Relaxed structures from a DFT study of chain-C6 adsorbed on Mo(321)

They can include metastable forms and reference structures, such as a clean host or a free molecule. Learned potentials proposed many of the starting structures, and made any amorphous part.

A slab (C6Mo66), relaxed in rev-vdW-DF2 with the first 30 atoms held:
72
Lattice="9.9571 0 0 -1.9914 11.1768 0 0 0 22.5" pbc="T T F"
Mo 0 0 6
Mo 7.966 1.863 6
Mo 5.974 3.726 6
Mo 3.983 5.588 6
Mo 1.991 7.451 6
Mo 0 9.314 6
Mo 2.987 0.532 6.841
Mo 0.996 2.395 6.841
Mo 8.961 4.258 6.841
Mo 6.97 6.121 6.841
Mo 4.978 7.983 6.841
Mo 2.987 9.846 6.841
Mo 5.974 1.065 7.683
Mo 3.983 2.927 7.683
Mo 1.991 4.79 7.683
Mo 0 6.653 7.683
Mo 7.966 8.516 7.683
Mo 5.974 10.379 7.683
Mo 8.961 1.597 8.525
Mo 6.97 3.46 8.525
Mo 4.978 5.322 8.525
Mo 2.987 7.185 8.525
Mo 0.996 9.048 8.525
Mo -0.996 10.911 8.525
Mo 3.983 0.266 9.366
Mo 1.991 2.129 9.366
Mo 0 3.992 9.366
Mo 7.966 5.854 9.366
Mo 5.974 7.717 9.366
Mo 3.983 9.58 9.366
Mo 6.998 0.779 10.192
Mo 5.001 2.651 10.217
Mo 3 4.525 10.196
Mo 0.998 6.384 10.195
Mo -1.001 8.253 10.175
Mo 6.983 10.103 10.216
Mo 0.052 1.303 11.068
Mo 8.029 3.18 11.068
Mo 6.039 5.037 11.071
Mo 4.009 6.896 11.099
Mo 2.02 8.741 11.078
Mo 0.033 10.627 11.07
Mo 3.022 1.843 11.921
Mo 1.049 3.723 11.924
Mo -0.935 5.602 11.913
Mo 6.987 7.42 11.913
Mo 5.01 9.29 11.913
Mo 3.017 11.12 11.92
Mo 6.114 2.268 12.716
Mo 4.113 4.249 12.721
Mo -0.07 8.032 12.728
Mo 8.025 0.509 12.774
Mo 2.009 6.108 12.781
Mo 7.964 9.856 12.769
Mo 1.015 1.069 13.516
Mo 9.025 2.936 13.484
Mo 0.94 10.439 13.527
Mo 6.958 4.757 13.562
Mo 4.931 6.678 13.593
Mo 2.93 8.57 13.645
Mo 4.019 1.683 14.238
Mo 5.928 9.044 14.248
Mo 3.948 10.834 14.249
C 5.452 3.424 14.341
Mo 1.938 3.575 14.295
Mo -0.107 5.383 14.314
Mo 7.841 7.155 14.252
C 0.972 7.47 14.355
C 3.796 5.145 14.833
C 4.207 3.778 14.94
C 2.145 6.943 14.883
C 2.399 5.557 15.03

A slab (C6Mo66), relaxed in rev-vdW-DF2 with the first 30 atoms held:
72
Lattice="9.9571 0 0 -1.9914 11.1768 0 0 0 22.5" pbc="T T F"
Mo 0 0 6
Mo 7.966 1.863 6
Mo 5.974 3.726 6
Mo 3.983 5.588 6
Mo 1.991 7.451 6
Mo 0 9.314 6
Mo 2.987 0.532 6.841
Mo 0.996 2.395 6.841
Mo 8.961 4.258 6.841
Mo 6.97 6.121 6.841
Mo 4.978 7.983 6.841
Mo 2.987 9.846 6.841
Mo 5.974 1.065 7.683
Mo 3.983 2.927 7.683
Mo 1.991 4.79 7.683
Mo 0 6.653 7.683
Mo 7.966 8.516 7.683
Mo 5.974 10.379 7.683
Mo 8.961 1.597 8.525
Mo 6.97 3.46 8.525
Mo 4.978 5.322 8.525
Mo 2.987 7.185 8.525
Mo 0.996 9.048 8.525
Mo -0.996 10.911 8.525
Mo 3.983 0.266 9.366
Mo 1.991 2.129 9.366
Mo 0 3.992 9.366
Mo 7.966 5.854 9.366
Mo 5.974 7.717 9.366
Mo 3.983 9.58 9.366
Mo 6.987 0.799 10.221
Mo 4.988 2.655 10.196
Mo 2.993 4.516 10.226
Mo 1.017 6.372 10.211
Mo -0.979 8.239 10.209
Mo 6.991 10.093 10.216
Mo 5.984 5.045 11.016
Mo 0.047 1.309 11.062
Mo 8 3.182 11.078
Mo 4.012 6.891 11.062
Mo 2.03 8.757 11.074
Mo 0.047 10.616 11.063
Mo 3.034 1.833 11.899
Mo 1.049 3.711 11.9
Mo -0.955 5.562 11.928
Mo 6.996 7.435 11.939
Mo 4.992 9.285 11.93
Mo 3.035 11.162 11.897
Mo 8.057 0.481 12.748
Mo 5.979 2.407 12.749
Mo 3.989 4.245 12.731
Mo 0.081 7.968 12.739
Mo 2.046 6.137 12.799
Mo 8.012 9.822 12.789
Mo 1.01 1.061 13.481
Mo 6.827 4.817 13.513
Mo 2.957 8.529 13.483
Mo 1.006 10.394 13.512
Mo 8.962 2.857 13.566
Mo 4.968 6.683 13.584
Mo 3.892 1.565 14.236
Mo 1.966 3.433 14.201
Mo -0.061 5.267 14.274
Mo 8.077 7.263 14.269
Mo 4.05 11.016 14.271
Mo 5.895 9.146 14.361
C 7.07 1.641 14.553
C 7.145 2.997 14.851
C 8.064 4.024 15.221
C 6.516 6.069 15.356
C 6.127 7.399 15.356
C 7.802 5.408 15.45

A slab (C6Mo66), relaxed in rev-vdW-DF2 with the first 30 atoms held:
72
Lattice="9.9571 0 0 -1.9914 11.1768 0 0 0 22.5" pbc="T T F"
Mo 0 0 6
Mo 7.966 1.863 6
Mo 5.974 3.726 6
Mo 3.983 5.588 6
Mo 1.991 7.451 6
Mo 0 9.314 6
Mo 2.987 0.532 6.841
Mo 0.996 2.395 6.841
Mo 8.961 4.258 6.841
Mo 6.97 6.121 6.841
Mo 4.978 7.983 6.841
Mo 2.987 9.846 6.841
Mo 5.974 1.065 7.683
Mo 3.983 2.927 7.683
Mo 1.991 4.79 7.683
Mo 0 6.653 7.683
Mo 7.966 8.516 7.683
Mo 5.974 10.379 7.683
Mo 8.961 1.597 8.525
Mo 6.97 3.46 8.525
Mo 4.978 5.322 8.525
Mo 2.987 7.185 8.525
Mo 0.996 9.048 8.525
Mo -0.996 10.911 8.525
Mo 3.983 0.266 9.366
Mo 1.991 2.129 9.366
Mo 0 3.992 9.366
Mo 7.966 5.854 9.366
Mo 5.974 7.717 9.366
Mo 3.983 9.58 9.366
Mo 6.982 0.796 10.209
Mo 4.99 2.658 10.219
Mo 3.005 4.503 10.222
Mo 1.016 6.384 10.222
Mo -0.987 8.249 10.18
Mo 6.987 10.103 10.222
Mo 0.027 1.317 11.03
Mo 7.995 3.169 11.068
Mo 6.011 5.032 11.069
Mo 4.032 6.89 11.079
Mo 2.043 8.758 11.067
Mo 0.035 10.627 11.078
Mo 3.002 1.836 11.93
Mo 0.995 3.7 11.934
Mo -0.982 5.575 11.916
Mo 7.011 7.443 11.903
Mo 5.022 9.292 11.896
Mo 3.062 11.158 11.886
Mo -0.002 7.935 12.706
Mo 7.987 0.548 12.756
Mo 6.004 2.408 12.764
Mo 4.007 4.196 12.82
Mo 2.105 6.05 12.764
Mo 7.966 9.871 12.759
Mo 8.892 2.931 13.479
Mo 6.949 4.81 13.511
Mo 5 6.631 13.498
Mo 0.866 1.083 13.562
Mo 2.93 8.465 13.574
Mo 1.053 10.391 13.555
Mo 5.887 9.018 14.221
Mo 3.998 10.916 14.206
Mo 3.959 1.528 14.257
Mo 0.022 5.416 14.271
Mo 7.941 7.329 14.283
Mo 1.849 3.526 14.364
C 1.258 7.154 14.415
C 0.914 8.5 14.696
C -0.482 8.984 14.769
C -0.732 10.439 14.842
C 2.088 0.344 15.283
C 2.058 1.722 15.338

A slab (C6Mo66), relaxed in rev-vdW-DF2 with the first 30 atoms held:
72
Lattice="9.9571 0 0 -1.9914 11.1768 0 0 0 22.5" pbc="T T F"
Mo 0 0 6
Mo 7.966 1.863 6
Mo 5.974 3.726 6
Mo 3.983 5.588 6
Mo 1.991 7.451 6
Mo 0 9.314 6
Mo 2.987 0.532 6.841
Mo 0.996 2.395 6.841
Mo 8.961 4.258 6.841
Mo 6.97 6.121 6.841
Mo 4.978 7.983 6.841
Mo 2.987 9.846 6.841
Mo 5.974 1.065 7.683
Mo 3.983 2.927 7.683
Mo 1.991 4.79 7.683
Mo 0 6.653 7.683
Mo 7.966 8.516 7.683
Mo 5.974 10.379 7.683
Mo 8.961 1.597 8.525
Mo 6.97 3.46 8.525
Mo 4.978 5.322 8.525
Mo 2.987 7.185 8.525
Mo 0.996 9.048 8.525
Mo -0.996 10.911 8.525
Mo 3.983 0.266 9.366
Mo 1.991 2.129 9.366
Mo 0 3.992 9.366
Mo 7.966 5.854 9.366
Mo 5.974 7.717 9.366
Mo 3.983 9.58 9.366
Mo 6.99 0.792 10.185
Mo 4.981 2.676 10.237
Mo 3.016 4.505 10.204
Mo 1.008 6.384 10.222
Mo -0.982 8.236 10.205
Mo 6.989 10.104 10.204
Mo 0.034 1.296 11.055
Mo 8.005 3.189 11.071
Mo 6.01 5.042 11.117
Mo 4.025 6.9 11.072
Mo 2.018 8.755 11.062
Mo 0.036 10.608 11.062
Mo 3.001 1.84 11.925
Mo 1.014 3.687 11.908
Mo -0.94 5.589 11.921
Mo 7.038 7.429 11.898
Mo 5.026 9.305 11.89
Mo 3.029 11.153 11.868
Mo 7.999 0.516 12.745
Mo 6.067 2.306 12.723
Mo 2.035 6.026 12.677
Mo 7.991 9.835 12.762
Mo 4.003 4.246 12.889
Mo 0.034 7.999 12.852
Mo 0.94 1.014 13.495
Mo 8.957 2.914 13.482
Mo 2.889 8.68 13.541
Mo 0.931 10.433 13.515
Mo 6.882 4.747 13.617
Mo 4.967 6.771 13.573
Mo 4.078 1.562 14.224
Mo 7.848 7.156 14.245
Mo 5.958 9.061 14.225
Mo 1.798 3.403 14.335
Mo -0.062 5.342 14.282
Mo 3.961 10.879 14.251
C 5.405 3.475 14.436
C 1.256 7.159 14.41
C 2.611 6.923 14.692
C 3.553 5.9 14.876
C 4.12 3.485 15.079
C 3.252 4.575 15.255

A slab (C6Mo66), relaxed in rev-vdW-DF2 with the first 30 atoms held:
72
Lattice="9.9571 0 0 -1.9914 11.1768 0 0 0 22.5" pbc="T T F"
Mo 0 0 6
Mo 7.966 1.863 6
Mo 5.974 3.726 6
Mo 3.983 5.588 6
Mo 1.991 7.451 6
Mo 0 9.314 6
Mo 2.987 0.532 6.841
Mo 0.996 2.395 6.841
Mo 8.961 4.258 6.841
Mo 6.97 6.121 6.841
Mo 4.978 7.983 6.841
Mo 2.987 9.846 6.841
Mo 5.974 1.065 7.683
Mo 3.983 2.927 7.683
Mo 1.991 4.79 7.683
Mo 0 6.653 7.683
Mo 7.966 8.516 7.683
Mo 5.974 10.379 7.683
Mo 8.961 1.597 8.525
Mo 6.97 3.46 8.525
Mo 4.978 5.322 8.525
Mo 2.987 7.185 8.525
Mo 0.996 9.048 8.525
Mo -0.996 10.911 8.525
Mo 3.983 0.266 9.366
Mo 1.991 2.129 9.366
Mo 0 3.992 9.366
Mo 7.966 5.854 9.366
Mo 5.974 7.717 9.366
Mo 3.983 9.58 9.366
Mo 6.99 0.8 10.208
Mo 4.988 2.654 10.218
Mo 2.991 4.517 10.155
Mo 1.009 6.385 10.195
Mo -0.976 8.245 10.219
Mo 6.994 10.107 10.223
Mo 0.049 1.298 11.085
Mo 7.998 3.185 11.073
Mo 6.022 5.047 11.068
Mo 4.03 6.907 11.065
Mo 2.025 8.759 11.07
Mo 0.037 10.602 11.115
Mo 2.996 1.825 11.941
Mo 1.011 3.707 11.887
Mo -0.942 5.582 11.896
Mo 7.028 7.424 11.909
Mo 5.057 9.305 11.886
Mo 3.013 11.147 11.945
Mo 4.029 4.256 12.645
Mo 2.029 6.078 12.695
Mo 7.992 0.519 12.778
Mo 6.032 2.337 12.784
Mo 0.006 7.965 12.823
Mo 7.998 9.85 12.782
Mo 0.993 1.071 13.547
Mo 8.938 2.962 13.49
Mo 3.018 8.59 13.501
Mo 6.866 4.775 13.577
Mo 4.912 6.703 13.579
Mo 0.951 10.374 13.688
Mo 7.841 7.122 14.239
Mo 5.936 9.057 14.219
Mo 3.971 10.916 14.241
Mo 3.975 1.756 14.276
Mo 1.855 3.542 14.263
Mo -0.132 5.297 14.299
C 5.254 3.623 14.39
C 1.644 7.188 14.63
C 1.171 8.496 14.646
C 3.453 5.403 14.683
C 3.949 4.01 14.853
C 2.021 5.819 14.911
